Relaxed structures: amorphous Zr38La26Si20Hf16 oxynitride with 50% N

A learned potential made each cell by melting and quenching, and DFT then relaxed it at 0 K.

A cell of the glass, with its volume free (Hf7La10N30O30Si8Zr15), relaxed in r2SCAN+rVV10:
100
Lattice="11.1007 0 0 0 11.1007 0 0 0 11.1007" pbc="T T T"
Hf 8.812 7.673 0.224
N 0.065 3.151 0.299
O 10.73 6.64 0.253
La 8.872 0.872 0.529
O 6.327 4.562 0.65
Si 1.23 6.569 0.602
N 1.976 8.112 0.615
Si 5.807 9.272 0.587
La 3.852 0.683 0.671
N 6.818 7.965 0.751
N 3.01 2.957 1.173
N 4.338 6.714 1.254
O 8.397 6.204 1.733
La 0.263 9.586 1.676
Zr 6.415 2.781 1.855
La 10.007 4.603 1.939
Zr 3.396 4.851 1.937
Zr 6.291 6.189 1.869
O 2.091 11.082 1.878
N 8.406 2.856 1.958
O 1.359 5.85 2.133
N 5.093 9.814 2.076
Zr 3.366 8.414 2.153
O 9.466 8.492 2.152
O 10.252 0.569 2.473
O 7.309 0.674 2.671
La 1.173 2.069 2.662
O 4.831 1.519 2.813
N 5.262 4.24 2.981
O 1.633 8.636 3.351
Hf 8.914 1.728 3.679
O 2.641 4.08 3.716
Zr 8.787 7.404 3.655
Zr 5.77 10.94 3.663
O 3.78 7.119 3.828
N 10.454 3.033 3.869
N 6.825 6.602 3.926
Hf 4.177 2.872 4.245
N 10.047 5.972 4.317
O 6.999 9.373 4.427
La 1.494 6.222 4.511
O 2.473 1.559 4.778
Hf 5.367 7.811 4.788
N 7.803 3.241 4.938
O 4.393 9.687 4.879
O 9.349 8.798 5.184
La 1.885 10.146 5.196
Hf 6.667 5.025 5.297
O 5.501 1.135 5.422
Zr 9.964 4.146 5.5
N 8.474 0.359 5.64
O 4.958 3.957 5.675
Si 8.076 9.767 5.655
N 0.954 3.546 6.046
O 1.257 7.927 6.113
Si 1.805 2.081 6.268
N 5.293 6.542 6.343
Zr 7.084 1.949 6.424
N 0.788 0.786 6.789
N 8.026 5.642 6.878
O 10.944 5.513 7.064
La 9.921 7.491 7.101
N 7.362 9.001 7.052
N 3.203 2.428 7.245
La 5.084 10.355 7.244
N 9.238 2.975 7.327
Si 1.174 4.607 7.345
N 2.597 5.531 7.276
N 2.826 9.835 7.275
Zr 9.918 0.934 7.356
Zr 2.894 7.713 7.38
Zr 4.337 4.48 7.545
N 6.498 3.526 7.75
Si 8.103 4.222 7.872
O 10.093 9.866 7.925
Zr 6.571 7.144 8.058
N 7.309 0.477 8.38
O 4.761 8.104 8.526
Si 3.589 1.885 8.788
O 0.858 3.863 8.779
La 1.315 10.399 8.88
Hf 8.392 9.771 8.986
O 2.02 7.899 9.08
N 4.662 0.651 9.195
O 5.322 5.659 9.196
N 8.263 7.708 9.267
N 10.04 1.143 9.433
O 4.137 3.346 9.431
Zr 10.149 3.179 9.543
N 8.354 4.316 9.581
Si 6.278 0.743 9.709
O 2.294 1.474 9.758
Hf 6.326 3.875 9.911
Zr 3.687 7.218 10.359
Zr 1.933 3.523 10.621
O 6.617 10.417 10.678
O 9.427 9.625 10.841
N 6.422 1.962 10.912
N 2.351 5.543 10.877
O 4.317 9.131 10.956

A cell of the glass, with its volume free (Hf6La11N31O30Si8Zr16), relaxed in r2SCAN+rVV10:
102
Lattice="11.2669 0 0 0 11.2669 0 0 0 11.2669" pbc="T T T"
Zr 4.634 10.788 0.231
N 5.969 9.031 0.309
O 5.914 6.321 0.582
N 9.579 9.57 0.647
O 9.455 3.782 0.69
N 1.619 1.272 0.843
Si 8.147 2.754 0.771
N 3.429 7.755 0.789
N 1.05 9.392 0.862
N 4.958 1.284 1.038
Zr 5.138 4.351 0.994
Si 5.139 7.692 1.213
N 6.894 3.453 1.634
La 10.841 5.986 1.634
O 8.435 6.374 1.618
Si 2.504 8.93 1.647
N 8.433 1.296 1.666
O 0.798 4.077 1.7
O 3.367 3.533 1.829
Si 10.892 9.58 1.831
N 3.479 10.333 1.872
La 10.848 2.038 2.219
Zr 3.047 1.164 2.455
La 7.773 8.766 2.499
Zr 6.403 1.442 2.598
O 5.249 5.076 2.8
N 5.453 7.808 2.895
N 10.739 8.236 2.92
N 10.777 10.936 2.871
O 2.214 8.304 3.206
Zr 2.107 4.221 3.347
La 7.74 4.918 3.305
O 6.417 10.699 3.262
O 4.627 1.784 3.661
N 1.536 2.325 3.652
O 9.852 4.165 3.816
N 0.803 6.026 3.924
Si 0.79 7.744 3.965
La 4.232 9.697 4.218
Zr 4.714 6.189 4.36
O 2.473 11.248 4.374
N 7.285 1.771 4.638
Hf 10.407 9.953 4.636
N 8.42 9.402 4.776
N 3.377 4.739 4.969
O 6.23 5.053 5.182
Hf 7.145 11.083 5.171
Zr 1.319 1.246 5.342
Hf 10.72 5.35 5.38
N 0.484 8.495 5.467
La 5.105 2.811 5.637
O 4.77 7.817 5.595
La 9.208 2.561 5.846
N 10.646 0.374 5.941
O 0.241 3.545 5.873
N 8.702 5.784 5.917
O 5.306 11.035 5.927
O 2.702 1.895 6.627
Si 7.197 5.261 6.56
La 8.149 8.115 6.891
O 7.292 3.667 7.038
La 2.228 4.293 7.089
O 7.9 10.761 7.126
O 0.264 5.907 7.212
O 3.003 9.222 7.41
N 6.301 6.288 7.559
Zr 4.503 7.83 7.587
Zr 0.904 8.778 7.615
La 3.828 0.182 7.879
N 9.124 1.86 8.046
N 10.028 9.091 8.034
Hf 10.114 11.225 7.953
N 4.779 3.345 8.122
N 3.259 6.237 8.215
O 0.849 10.8 8.416
N 6.021 9.279 8.505
Si 6.96 10.71 8.491
N 6.007 0.768 8.797
Hf 6.818 2.62 8.827
Zr 5.027 5.152 8.933
O 0.497 3.701 9.149
Zr 11.136 5.726 9.211
O 9.241 4.765 9.35
N 0.875 7.731 9.358
Hf 9.899 2.772 9.613
O 8.215 10.451 9.578
O 4.876 7.419 9.712
N 7.768 7.607 9.898
Si 6.225 8.364 9.983
Zr 9.66 8.539 10.062
O 3.155 10.973 10.1
O 6.535 4.37 10.197
Zr 2.661 6.911 10.216
N 10.617 0.869 10.368
N 8.028 2.164 10.465
O 3.808 4.957 10.699
O 1.193 5.623 10.839
O 9.998 6.666 10.752
Zr 1.203 11.081 10.783
Zr 8.003 5.812 10.883
La 2.04 3.419 11.069
Zr 8.884 0.2 11.235

A cell of the glass, with its volume free (Hf7La10N30O30Si8Zr15), relaxed in r2SCAN+rVV10:
100
Lattice="11.2033 0 0 0 11.2033 0 0 0 11.2033" pbc="T T T"
Zr 9.984 4.91 0.003
Si 5.329 1.338 0.113
La 2.487 10.364 0.44
N 2.731 3.974 0.62
Si 3.369 5.51 0.649
O 8.397 3.572 0.705
N 6.104 0.056 0.819
Si 3.258 2.4 0.761
O 10.89 3.033 0.78
N 6.909 8.164 0.817
N 9.069 0.938 0.874
O 4.924 2.487 1.339
Hf 0.586 7.18 1.288
Si 9.447 2.491 1.4
N 4.847 5.948 1.353
N 4.155 8.915 1.438
N 1.992 1.809 1.664
Hf 9.666 10.262 1.685
O 2.306 6.125 1.781
O 10.022 8.039 1.939
O 10.957 5.36 2.02
Zr 5.993 9.66 2.108
Zr 1.321 3.913 2.268
O 1.683 8.413 2.468
Hf 8.09 7.659 2.703
Zr 3.731 7.575 2.782
La 6.963 1.56 2.936
N 8.08 9.849 2.856
N 11.189 11.168 2.938
Si 1.442 0.99 3.027
N 9.305 2.727 3.061
O 5.825 7.766 3.34
O 2.676 0.001 3.41
N 8.055 5.759 3.673
La 5.786 5.089 3.795
O 5.821 10.894 3.873
O 1.775 4.891 4.047
N 0.945 2.273 4.08
Hf 10.09 1.392 4.258
La 10.251 4.768 4.511
O 3.512 8.901 4.512
La 1.143 9.446 4.455
O 8.28 0.712 4.73
O 6.185 2.915 4.662
N 8.414 8.095 4.842
Zr 7.494 9.947 5.096
Si 7.978 6.509 5.272
O 3.962 6.558 5.297
La 4.131 0.398 5.37
O 0.487 7.258 5.408
O 9.956 2.669 5.82
Hf 1.88 5.921 5.85
O 6.515 6.042 5.83
Si 4.287 8.181 5.759
O 1.932 11.039 5.891
O 5.712 8.979 6.052
Zr 1.188 2.51 6.202
N 9.22 6.01 6.327
O 3.199 2.382 6.573
La 7.703 2.449 6.693
N 0.761 4.433 6.692
Zr 10.004 8.123 6.748
N 8.919 9.92 6.749
O 6.705 0.199 6.799
N 3.592 8.438 7.276
O 0.496 1.153 7.524
La 5.06 5.745 7.722
N 0.717 8.94 7.838
Si 7.934 10.802 7.827
O 3.938 0.087 7.935
N 2.447 6.063 7.875
Zr 1.749 10.76 7.908
O 7.33 4.376 8.172
Hf 5.055 9.544 8.348
Zr 8.949 5.54 8.387
N 8.618 0.936 8.681
Zr 3.658 2.27 8.665
N 9.531 7.707 8.671
Zr 1.123 4.757 8.85
Zr 2.395 7.81 8.882
N 4.716 3.837 8.989
N 7.05 9.926 9.044
O 1.782 2.925 9.117
N 10.292 4.219 9.23
N 6.008 7.322 9.281
La 10.779 1.716 9.634
Hf 10.845 9.248 9.683
N 0.863 10.937 9.841
N 3.771 9.157 9.886
Zr 7.873 8.039 10.109
O 6.457 1.94 10.316
Zr 7.8 0.158 10.507
N 8.421 5.941 10.453
O 3.276 6.429 10.486
La 6.522 4.348 10.577
N 3.73 1.311 10.707
O 0.534 5.935 10.709
O 0.991 8.436 10.912
N 9.225 9.712 10.888
Zr 4.972 7.693 11.05

A cell of the glass, with its volume free (Hf6La11N29O31Si8Zr15), relaxed in r2SCAN+rVV10:
100
Lattice="11.1756 0 0 0 11.1756 0 0 0 11.1756" pbc="T T T"
N 3.206 6.754 0.189
N 3.36 0.81 0.386
N 5.946 1.977 0.396
O 0.642 0.4 0.475
Zr 5.337 5.775 0.469
O 3.919 4.064 0.645
O 4.266 9.471 0.747
O 10.772 6.917 0.806
La 1.786 4.959 1.055
O 1.679 9.316 1.08
La 9.008 4.715 1.207
La 10.526 9.332 1.178
Zr 5.223 0.142 1.299
N 6.66 4.813 1.682
N 8.26 2.189 1.882
Hf 3.149 8.026 1.868
Zr 6.34 2.929 2.262
O 4.865 6.934 2.31
La 1.986 0.367 2.4
O 0.012 4.657 2.528
La 7.058 7.906 2.621
O 0.175 1.893 2.747
O 5.991 10.033 2.728
O 9.362 10.521 2.922
N 4.751 1.425 3.035
N 8.862 6.371 3.045
N 2.106 6.698 3.123
Hf 9.599 1.367 3.343
Hf 10.841 6.536 3.353
O 3.09 9.346 3.632
O 3.176 3.666 3.78
N 11.135 8.544 3.964
Si 3.784 2.179 4.235
La 4.277 5.703 4.266
O 6.54 3.592 4.357
La 0.709 3.411 4.549
N 2.362 1.295 4.601
O 9.472 2.897 4.74
O 6.24 6.909 4.715
La 5.517 10.703 4.694
Zr 1.886 8.155 4.753
N 7.637 9.143 5.011
Zr 9.665 9.659 4.955
N 10.561 0.412 5.126
La 8.247 5.248 5.171
N 10.762 5.761 5.247
O 7.144 1.221 5.7
N 4.662 2.263 5.719
Si 6.317 2.662 5.697
Si 6.757 7.989 5.917
Zr 1.299 0.277 6.018
N 3.062 6.872 6.163
O 5.379 8.924 6.434
N 1.668 9.376 6.518
La 9.425 1.574 6.84
Si 11.008 5.571 6.879
O 3.409 0.212 7.043
N 1.031 2.087 7.039
O 1.396 4.823 6.997
N 7.466 6.875 7.009
N 6.837 3.593 7.067
O 4.052 4.461 7.198
Hf 3.208 2.158 7.332
Si 2.851 5.654 7.287
N 9.791 9.919 7.272
N 10.012 4.368 7.639
Zr 3.578 9.006 7.617
O 11.104 6.89 7.879
La 5.871 0.287 8.063
Si 5.449 3.904 8.1
Hf 0.404 9.051 8.107
N 4.893 2.369 8.63
O 8.051 0.758 8.739
Zr 0.618 3.377 8.724
Zr 8.193 4.292 8.759
O 6.96 9.148 8.762
O 2.632 5.78 8.901
Zr 6.607 6.933 8.875
N 4.619 7.553 8.942
Zr 8.749 9.971 9.006
N 4.228 10.241 9.227
N 0.857 10.804 9.167
O 2.439 2.844 9.293
N 6.054 4.918 9.319
N 2.084 8.387 9.262
O 10.698 1.975 9.591
Si 3.137 7.124 9.722
O 8.684 5.986 9.813
O 10.149 8.612 9.838
Zr 10.563 6.595 9.978
Si 11.083 0.535 10.222
O 8.416 3.201 10.312
O 0.284 4.784 10.329
Hf 5.625 9.12 10.456
Zr 2.487 10.311 10.453
Zr 4.104 2.464 10.642
O 9.605 11.072 10.687
Zr 7.861 1.334 11.097
N 6.535 7.352 11.09
N 6.804 10.658 11.121

A cell of the glass, with its volume free (Hf6La11N31O30Si8Zr16), relaxed in r2SCAN+rVV10:
102
Lattice="11.3149 0 0 0 11.3149 0 0 0 11.3149" pbc="T T T"
N 1.974 5.351 0.084
O 10.767 2.234 0.17
La 0.302 10.713 0.2
N 5.473 1.238 0.296
O 3.847 3.461 0.558
Si 8.419 8.659 0.84
N 7.248 9.927 0.83
Zr 3.468 1.493 1.156
O 5.13 8.002 1.218
O 1.923 9.349 1.281
N 6.863 4.535 1.503
O 11.302 7.426 1.46
Zr 6.784 6.509 1.618
O 10.872 4.55 1.784
Zr 6.276 0.149 1.988
O 10.433 0.126 2.126
O 3.159 6.853 2.131
O 1.988 2.267 2.333
La 9.812 2.551 2.364
La 2.191 4.673 2.4
N 8.497 7.708 2.374
N 4.206 0.37 2.829
Zr 10.177 6.14 2.809
Si 4.475 7.633 2.779
Zr 1.593 8.232 2.839
N 7.315 1.679 2.967
Zr 6.512 3.56 3.304
O 0.82 6.346 3.455
N 5.807 6.847 3.516
O 8.679 4.667 3.561
N 4.409 3.729 3.669
N 6.411 10.208 3.759
N 3.583 8.62 3.89
Hf 10.508 10.941 3.973
Zr 7.458 8.516 4.118
N 0.567 9.331 4.336
La 2.81 1.975 4.424
Zr 4.519 10.415 4.533
O 9.76 1.425 4.551
O 0.729 3.695 4.718
N 9.018 9.806 4.905
O 0.885 0.5 5.017
N 10.143 6.453 4.964
N 2.803 5.963 5.096
La 7.521 0.673 5.18
Zr 4.698 5.048 5.197
N 6.666 4.092 5.436
Hf 8.342 5.328 5.464
Zr 0.83 5.605 5.491
O 4.959 1.033 5.626
Si 1.242 10.306 5.631
Zr 10.223 8.304 5.862
N 7.7 7.363 6.039
Hf 3.11 7.778 5.955
N 2.802 10.047 6.171
La 11.046 2.386 6.42
O 5.029 6.84 6.424
O 0.99 7.572 6.438
N 5.547 9.402 6.372
O 0.026 10.107 6.758
O 9.284 4.287 6.893
Si 6.282 7.944 6.853
N 2.29 2.205 7.084
O 8.783 1.325 7.227
N 4.061 4.246 7.205
Hf 4.559 2.06 7.278
O 1.11 4.675 7.403
Si 2.458 3.797 7.768
O 10.004 8.25 7.935
Zr 7.925 3.054 8.007
Zr 4.182 9.743 7.969
N 3.04 8.044 8.168
Zr 1.015 8.739 8.31
Zr 5.123 5.828 8.407
La 9.111 10.496 8.413
N 3.933 0.498 8.511
N 6.148 2.065 8.59
N 6.257 7.724 8.574
O 6.885 4.877 8.655
O 11.215 2.059 8.935
Zr 2.004 1.192 9.036
La 8.49 6.647 9.05
O 1.082 10.677 9.064
O 6.953 10.366 9.298
N 2.52 3.422 9.458
Hf 5.587 0.461 9.764
N 8.786 3.079 9.814
Si 9.985 1.914 10.079
O 4.473 9.729 10.116
O 9.608 0.349 10.183
N 4.488 5.451 10.235
N 0.825 8.075 10.174
La 0.15 4.374 10.495
O 10.17 6.283 10.63
Hf 6.233 8.886 10.645
Si 3.189 4.428 10.689
La 6.235 3.572 10.878
La 2.98 7.594 11.013
O 2.242 0.847 11.052
N 7.541 7.38 11.164
Si 10.863 7.672 11.188
N 9.79 8.981 11.228

A cell of the glass, with its volume free (Hf7La10N30O30Si8Zr15), relaxed in r2SCAN+rVV10:
100
Lattice="11.0823 0 0 0 11.0823 0 0 0 11.0823" pbc="T T T"
O 10.735 9.183 0.362
O 4.389 1.431 0.55
O 9.887 4.993 0.641
O 7.922 7.317 0.58
N 2.187 3.801 0.67
O 1.379 6.729 0.7
Zr 0.003 3.393 0.942
Hf 5.869 7.496 0.88
O 7.12 4.567 1.142
N 2.236 9.594 1.359
O 4.118 6.321 1.629
Zr 8.567 9.109 1.704
N 1.394 1.208 1.827
La 4.619 10.665 1.941
Hf 8.436 5.821 2.008
N 9.232 0.058 2.132
O 6.763 1.524 2.115
O 9.415 2.683 2.067
Hf 2.313 5.431 2.135
Zr 0.689 8.096 2.094
La 5.385 3.438 2.178
N 6.401 9.204 2.209
Si 8.325 1.47 2.535
Si 1.579 10.695 2.489
N 9.814 7.477 2.557
N 0.606 4.018 3.089
N 6.828 6.834 3.169
Zr 1.936 2.459 3.434
N 0.368 9.849 3.416
N 1.59 6.85 3.491
O 3.978 1.942 3.585
Si 6.86 8.5 3.717
O 3.216 4.534 3.78
O 8.771 4.803 3.754
O 2.746 10.784 3.794
N 8.35 9.326 4.031
Hf 9.961 3.23 4.141
Hf 9.719 10.942 4.233
N 8.591 1.642 4.287
O 5.927 3.813 4.394
La 3.843 7.403 4.527
N 0.385 1.407 4.714
Zr 9.833 7.934 4.69
Zr 6.986 5.449 4.904
Zr 0.991 5.464 4.979
O 5.818 8.764 4.967
Zr 4.103 1.147 5.429
Zr 1.432 10.041 5.38
O 5.817 0.277 5.574
O 8.36 6.998 5.61
O 2.152 2.988 5.729
Hf 4.08 4.423 5.83
O 10.566 4.199 5.852
N 5.253 6.067 5.853
N 10.431 9.77 5.959
N 11.064 6.892 6.124
N 2.659 8.687 6.093
Si 1.189 1.705 6.173
N 2.437 5.746 6.314
La 7.258 2.249 6.588
N 4.788 2.589 6.635
N 2.346 0.508 6.696
N 7.669 4.647 6.77
Zr 5.985 9.741 6.809
Zr 9.423 5.709 7.029
O 0.343 2.018 7.516
Zr 1.691 7.452 7.452
O 7.668 10.324 7.587
Zr 9.621 9.446 7.854
La 6.131 6.041 8.105
O 8.982 2.26 8.189
La 1.509 4.04 8.195
N 4.069 4.632 8.216
O 5.528 8.308 8.202
O 8.926 7.466 8.284
N 4.51 10.609 8.303
Si 3.043 0.49 8.384
Si 4.651 3.013 8.358
Si 10.36 1.61 8.736
O 0.312 8.57 8.75
O 9.902 4.961 8.829
N 3.25 2.142 8.914
N 6.173 2.659 9.03
O 1.302 6.056 9.035
N 10.192 11.041 9.003
N 2.978 8.235 9.259
Si 4.471 9.078 9.278
N 2.085 0.038 9.732
La 8.165 3.645 10.046
La 6.429 0.403 10.114
N 10.949 2.334 10.231
La 10.281 6.848 10.166
La 3.324 6.004 10.29
O 5.58 6.351 10.342
Hf 1.571 9.337 10.352
O 8.291 1.548 10.853
N 5.129 9.228 10.864
O 8.225 10.01 10.902
Zr 2.544 1.782 10.971
Zr 9.768 0.199 11.062
